Relaxed surfaces of Ti2ZnN (P63/mmc)

Miller indices refer to the conventional cell with roughly a = 3.0 Å, c = 13.4 Å. A slab's termination, or an adsorbate's site, needn't be the most stable one. Unless it was free, the lattice is the bulk crystal's, which may come from another functional.

A (0001) slab (2 N, 4 Ti and 2 Zn atoms), relaxed in RPBE with the first 3 atoms held:
8
Lattice="3.0448 0 0 -1.5224 2.6369 0 0 0 25.9713" pbc="T T F"
N 0 0 10.731
Ti 1.522 0.879 11.859
Zn 0 1.758 14.113
Zn 1.522 0.879 7.404
Ti 0 1.758 9.584
Ti 1.522 0.879 16.38
N 0 0 17.5
Ti 0 1.758 18.637

A (0001) slab with H added as an adsorbate (1 H, 6 N, 12 Ti and 6 Zn atoms), relaxed in RPBE with the first 15 atoms held:
25
Lattice="0 5.2738 0 -4.5672 2.6369 0 0 0 25.9713" pbc="T T F"
Zn -1.522 0.879 6.154
Zn -3.045 3.516 6.154
Zn 0 3.516 6.154
Ti -3.045 1.758 8.334
Ti 0 1.758 8.334
Ti -1.522 4.395 8.334
N 0 0 9.481
N -1.522 2.637 9.481
N -3.045 5.274 9.481
Ti -1.522 0.879 10.609
Ti -3.045 3.516 10.609
Ti 0 3.516 10.609
Zn -3.045 1.758 12.863
Zn 0 1.758 12.863
Zn -1.522 4.395 12.863
Ti -1.522 0.879 15.116
Ti -3.045 3.516 15.136
Ti 0 3.516 15.136
N -0.008 0.004 16.248
N -1.523 2.628 16.247
N -3.038 5.278 16.247
Ti -3.029 1.749 17.38
Ti -0.016 1.749 17.38
Ti -1.523 4.413 17.38
H -1.522 0.879 18.374

A (0001) slab with H added as an adsorbate (1 H, 6 N, 12 Ti and 6 Zn atoms), relaxed in RPBE with the first 15 atoms held:
25
Lattice="0 5.2738 0 -4.5672 2.6369 0 0 0 25.9713" pbc="T T F"
Zn -1.522 0.879 6.154
Zn -3.045 3.516 6.154
Zn 0 3.516 6.154
Ti -3.045 1.758 8.334
Ti 0 1.758 8.334
Ti -1.522 4.395 8.334
N 0 0 9.481
N -1.522 2.637 9.481
N -3.045 5.274 9.481
Ti -1.522 0.879 10.609
Ti -3.045 3.516 10.609
Ti 0 3.516 10.609
Zn -3.045 1.758 12.863
Zn 0 1.758 12.863
Zn -1.522 4.395 12.863
Ti -3.065 3.528 15.125
Ti -1.522 6.129 15.125
Ti -4.547 6.164 15.125
N -1.522 2.637 16.163
N 0 0 16.281
N -3.045 5.274 16.281
Ti -2.999 1.785 17.392
Ti -0.046 1.785 17.392
Ti -1.522 4.341 17.392
H -1.522 2.637 18.545
